Relaxed structures from a DFT study of these cases:
- a 2-atom In cluster on bare tetragonal W2N(001), of the β-Mo2N type
- a single In adatom on bare tetragonal W2N(001), of the β-Mo2N type
- a 3-atom In cluster on bare tetragonal W2N(001), of the β-Mo2N type
- a 4-atom In cluster on bare tetragonal W2N(001), of the β-Mo2N type
- a 5-atom In cluster on bare tetragonal W2N(001), of the β-Mo2N type
- a 6-atom In cluster on bare tetragonal W2N(001), of the β-Mo2N type

They can include metastable forms and reference structures, such as a clean host or a free molecule. Learned potentials proposed many of the starting structures, and made any amorphous part.

A slab (In6N32W64, net moment 0.1 μB), relaxed in r2SCAN+rVV10 with the first 48 atoms held:
102
Lattice="12.1025 0 0 0 12.1025 0 0 0 24.8" pbc="T T F"
W 3.026 0 2
W 9.077 0 2
W 0 3.026 2
W 6.051 3.026 2
W 3.026 6.051 2
W 9.077 6.051 2
W 0 9.077 2
W 6.051 9.077 2
N 4.538 1.513 2.143
N 10.59 1.513 2.143
N 1.513 4.538 2.143
N 7.564 4.538 2.143
N 4.538 7.564 2.143
N 10.59 7.564 2.143
N 1.513 10.59 2.143
N 7.564 10.59 2.143
W 0 0 2.286
W 6.051 0 2.286
W 3.026 3.026 2.286
W 9.077 3.026 2.286
W 0 6.051 2.286
W 6.051 6.051 2.286
W 3.026 9.077 2.286
W 9.077 9.077 2.286
W 1.513 1.513 3.96
W 7.564 1.513 3.96
W 4.538 4.538 3.96
W 10.59 4.538 3.96
W 1.513 7.564 3.96
W 7.564 7.564 3.96
W 4.538 10.59 3.96
W 10.59 10.59 3.96
N 3.026 0 4.103
N 9.077 0 4.103
N 0 3.026 4.103
N 6.051 3.026 4.103
N 3.026 6.051 4.103
N 9.077 6.051 4.103
N 0 9.077 4.103
N 6.051 9.077 4.103
W 4.538 1.513 4.246
W 10.59 1.513 4.246
W 1.513 4.538 4.246
W 7.564 4.538 4.246
W 4.538 7.564 4.246
W 10.59 7.564 4.246
W 1.513 10.59 4.246
W 7.564 10.59 4.246
W 6.036 0.015 5.921
W 9.088 9.065 5.876
N 1.505 1.502 6.074
N 7.545 1.5 6.07
W 3.03 3.021 6.129
W 9.076 3.018 6.15
N 4.549 4.546 6.074
N 10.587 4.534 6.069
W 0.024 6.027 6.097
N 1.517 7.566 6.069
N 7.585 7.584 6.086
N 4.551 10.608 6.07
N 10.569 10.568 6.086
W 6.067 6.066 6.158
W 3.033 9.078 6.15
W 12.088 12.087 6.158
W 9.145 0.08 6.327
W 0.011 3.032 6.339
W 6.071 3.038 6.341
W 3.019 6.04 6.339
W 9.025 6.003 6.334
W 5.971 9.008 6.327
W 0.048 9.129 6.334
W 3.013 12.082 6.341
N 9.082 9.071 7.924
W 7.596 10.558 7.897
N 6.045 0.006 7.959
W 4.551 1.5 7.974
W 1.539 4.513 7.968
W 7.6 4.555 8.045
W 10.542 7.612 7.958
W 1.496 10.554 8.045
W 10.569 1.505 8.052
W 1.55 1.555 8.068
W 7.651 1.557 8.112
W 4.496 4.501 8.068
W 10.578 4.6 8.112
W 7.435 7.466 8.137
W 1.451 7.576 8.112
W 4.546 7.584 8.053
W 4.494 10.503 8.112
W 10.688 10.719 8.137
N 0.079 5.972 8.248
N 0.097 0.094 8.345
N 9.125 3.062 8.312
N 5.957 5.954 8.345
N 2.989 9.028 8.312
N 3.032 3.02 8.395
In 9.149 6.074 10.071
In 12.079 9.005 10.071
In 6.132 9.192 10.084
In 8.962 12.022 10.084
In 5.797 0.254 10.347
In 9.094 9.06 10.741

A slab (In6N32W64), relaxed in RPBE with the first 48 atoms held:
102
Lattice="12.1025 0 0 0 12.1025 0 0 0 24.8" pbc="T T F"
W 3.026 0 2
W 9.077 0 2
W 0 3.026 2
W 6.051 3.026 2
W 3.026 6.051 2
W 9.077 6.051 2
W 0 9.077 2
W 6.051 9.077 2
N 4.538 1.513 2.143
N 10.59 1.513 2.143
N 1.513 4.538 2.143
N 7.564 4.538 2.143
N 4.538 7.564 2.143
N 10.59 7.564 2.143
N 1.513 10.59 2.143
N 7.564 10.59 2.143
W 0 0 2.286
W 6.051 0 2.286
W 3.026 3.026 2.286
W 9.077 3.026 2.286
W 0 6.051 2.286
W 6.051 6.051 2.286
W 3.026 9.077 2.286
W 9.077 9.077 2.286
W 1.513 1.513 3.96
W 7.564 1.513 3.96
W 4.538 4.538 3.96
W 10.59 4.538 3.96
W 1.513 7.564 3.96
W 7.564 7.564 3.96
W 4.538 10.59 3.96
W 10.59 10.59 3.96
N 3.026 0 4.103
N 9.077 0 4.103
N 0 3.026 4.103
N 6.051 3.026 4.103
N 3.026 6.051 4.103
N 9.077 6.051 4.103
N 0 9.077 4.103
N 6.051 9.077 4.103
W 4.538 1.513 4.246
W 10.59 1.513 4.246
W 1.513 4.538 4.246
W 7.564 4.538 4.246
W 4.538 7.564 4.246
W 10.59 7.564 4.246
W 1.513 10.59 4.246
W 7.564 10.59 4.246
W 9.081 9.072 6.01
W 6.043 0.008 6.082
N 1.508 1.506 6.131
N 7.558 1.513 6.113
N 4.546 4.544 6.131
N 10.588 4.535 6.124
N 1.516 7.565 6.124
N 7.575 7.57 6.122
N 4.538 10.595 6.113
N 10.584 10.579 6.122
W 3.031 3.02 6.201
W 9.078 3.018 6.216
W 0.016 6.036 6.189
W 6.065 6.067 6.225
W 3.033 9.076 6.216
W 12.087 12.089 6.225
W 9.118 0.048 6.391
W 0.008 3.032 6.407
W 6.062 3.033 6.409
W 3.019 6.043 6.407
W 9.043 6.014 6.401
W 6.004 9.036 6.391
W 0.037 9.111 6.401
W 3.018 12.092 6.409
W 4.529 1.522 8.099
W 10.571 1.506 8.143
W 1.536 4.516 8.078
W 7.59 4.551 8.135
W 4.545 7.583 8.143
W 10.554 7.6 8.079
N 9.083 9.07 8.102
W 1.5 10.564 8.136
W 7.594 10.559 8.058
N 6.033 0.018 8.17
W 1.539 1.545 8.161
W 7.625 1.518 8.195
W 4.506 4.512 8.161
W 10.578 4.588 8.203
W 7.48 7.509 8.224
W 1.463 7.576 8.203
W 4.534 10.529 8.195
W 10.645 10.674 8.224
N 9.102 3.044 8.418
N 0.063 5.988 8.394
N 3.007 9.052 8.418
N 0.068 0.065 8.453
N 3.022 3.029 8.531
N 5.987 5.984 8.452
In 9.145 6.053 10.301
In -0.001 9.009 10.301
In 6.092 9.146 10.317
In 9.008 12.062 10.317
In 5.727 0.324 10.678
In 9.102 9.051 11.287

A slab (In6N32W64), relaxed in r2SCAN+rVV10 with the first 48 atoms held:
102
Lattice="12.1025 0 0 0 12.1025 0 0 0 24.8" pbc="T T F"
W 3.026 0 2
W 9.077 0 2
W 0 3.026 2
W 6.051 3.026 2
W 3.026 6.051 2
W 9.077 6.051 2
W 0 9.077 2
W 6.051 9.077 2
N 4.538 1.513 2.143
N 10.59 1.513 2.143
N 1.513 4.538 2.143
N 7.564 4.538 2.143
N 4.538 7.564 2.143
N 10.59 7.564 2.143
N 1.513 10.59 2.143
N 7.564 10.59 2.143
W 0 0 2.286
W 6.051 0 2.286
W 3.026 3.026 2.286
W 9.077 3.026 2.286
W 0 6.051 2.286
W 6.051 6.051 2.286
W 3.026 9.077 2.286
W 9.077 9.077 2.286
W 1.513 1.513 3.96
W 7.564 1.513 3.96
W 4.538 4.538 3.96
W 10.59 4.538 3.96
W 1.513 7.564 3.96
W 7.564 7.564 3.96
W 4.538 10.59 3.96
W 10.59 10.59 3.96
N 3.026 0 4.103
N 9.077 0 4.103
N 0 3.026 4.103
N 6.051 3.026 4.103
N 3.026 6.051 4.103
N 9.077 6.051 4.103
N 0 9.077 4.103
N 6.051 9.077 4.103
W 4.538 1.513 4.246
W 10.59 1.513 4.246
W 1.513 4.538 4.246
W 7.564 4.538 4.246
W 4.538 7.564 4.246
W 10.59 7.564 4.246
W 1.513 10.59 4.246
W 7.564 10.59 4.246
W 9.076 9.077 5.926
W 6.033 0.018 6.127
N 1.502 1.504 6.068
N 7.566 1.516 6.061
W 3.025 3.026 6.114
W 9.076 3.027 6.056
N 4.548 4.549 6.068
N 10.588 4.54 6.068
W 0.011 6.041 6.127
W 6.067 6.068 6.149
N 1.511 7.566 6.068
N 7.59 7.588 6.098
W 3.024 9.077 6.056
N 4.535 10.588 6.061
N 10.566 10.564 6.098
W 12.086 12.087 6.149
W 3.044 0.021 6.324
W 9.113 0.036 6.331
W 0.009 3.028 6.326
W 6.03 3.008 6.324
W 3.024 6.043 6.326
W 9.043 6.013 6.334
W 6.015 9.042 6.331
W 0.038 9.111 6.334
W 4.503 1.55 7.966
W 10.537 1.547 8.009
W 1.545 4.506 7.954
W 7.625 4.52 8.016
W 4.504 7.617 8.009
W 10.548 7.606 8.012
N 9.083 9.071 7.997
W 1.531 10.528 8.016
W 7.617 10.537 7.995
W 7.533 1.434 8.101
W 1.543 1.542 8.061
W 4.508 4.509 8.061
W 10.628 4.611 8.096
W 7.389 7.392 8.142
W 1.44 7.526 8.096
W 4.618 10.622 8.101
W 10.762 10.765 8.142
N 9.071 3.024 8.183
N 3.027 9.083 8.183
N 0.117 0.122 8.336
N 5.973 0.079 8.303
N 5.929 5.934 8.336
N 0.075 5.977 8.309
N 3.023 3.029 8.399
In 9.054 0.074 10.045
In 5.977 9.1 10.045
In 9.025 5.953 10.09
In 0.098 9.129 10.091
In 8.959 9.195 10.573
In 10.881 7.273 11.81

A slab (In6N32W64), relaxed in RPBE with the first 48 atoms held:
102
Lattice="12.1025 0 0 0 12.1025 0 0 0 24.8" pbc="T T F"
W 3.026 0 2
W 9.077 0 2
W 0 3.026 2
W 6.051 3.026 2
W 3.026 6.051 2
W 9.077 6.051 2
W 0 9.077 2
W 6.051 9.077 2
N 4.538 1.513 2.143
N 10.59 1.513 2.143
N 1.513 4.538 2.143
N 7.564 4.538 2.143
N 4.538 7.564 2.143
N 10.59 7.564 2.143
N 1.513 10.59 2.143
N 7.564 10.59 2.143
W 0 0 2.286
W 6.051 0 2.286
W 3.026 3.026 2.286
W 9.077 3.026 2.286
W 0 6.051 2.286
W 6.051 6.051 2.286
W 3.026 9.077 2.286
W 9.077 9.077 2.286
W 1.513 1.513 3.96
W 7.564 1.513 3.96
W 4.538 4.538 3.96
W 10.59 4.538 3.96
W 1.513 7.564 3.96
W 7.564 7.564 3.96
W 4.538 10.59 3.96
W 10.59 10.59 3.96
N 3.026 0 4.103
N 9.077 0 4.103
N 0 3.026 4.103
N 6.051 3.026 4.103
N 3.026 6.051 4.103
N 9.077 6.051 4.103
N 0 9.077 4.103
N 6.051 9.077 4.103
W 4.538 1.513 4.246
W 10.59 1.513 4.246
W 1.513 4.538 4.246
W 7.564 4.538 4.246
W 4.538 7.564 4.246
W 10.59 7.564 4.246
W 1.513 10.59 4.246
W 7.564 10.59 4.246
N 1.505 1.506 6.126
N 7.565 1.513 6.114
N 4.545 4.546 6.126
N 10.588 4.542 6.122
N 1.509 7.566 6.122
N 7.577 7.577 6.132
W 9.079 9.075 6.051
N 4.539 10.589 6.114
N 10.577 10.576 6.132
W 6.043 0.008 6.201
W 3.025 3.027 6.19
W 9.075 3.027 6.165
W 0.003 6.048 6.203
W 6.068 6.067 6.215
W 3.024 9.079 6.165
W 12.087 12.086 6.215
W 3.041 0.017 6.395
W 9.098 0.025 6.399
W 0.006 3.029 6.397
W 6.034 3.01 6.395
W 3.022 6.045 6.397
W 9.055 6.025 6.398
W 0.027 9.1 6.398
W 6.026 9.056 6.399
W 4.512 1.539 8.075
W 10.559 1.529 8.112
W 1.537 4.514 8.067
W 7.603 4.536 8.125
W 4.522 7.595 8.112
W 10.565 7.589 8.13
W 1.515 10.551 8.125
W 7.603 10.55 8.112
W 1.539 1.539 8.154
W 7.555 1.46 8.192
W 4.512 4.513 8.154
W 10.595 4.592 8.19
W 7.449 7.447 8.226
W 1.459 7.559 8.19
N 9.083 9.071 8.15
W 4.591 10.598 8.192
W 10.707 10.706 8.225
N 9.073 3.026 8.347
N 3.025 9.08 8.347
N 0.082 0.09 8.444
N 5.99 0.06 8.417
N 0.064 5.987 8.418
N 5.962 5.969 8.444
N 3.026 3.025 8.534
In 9.066 0.124 10.297
In 9.021 5.961 10.301
In 0.089 9.133 10.301
In 5.928 9.088 10.298
In 8.922 9.231 10.986
In 10.969 7.184 12.218
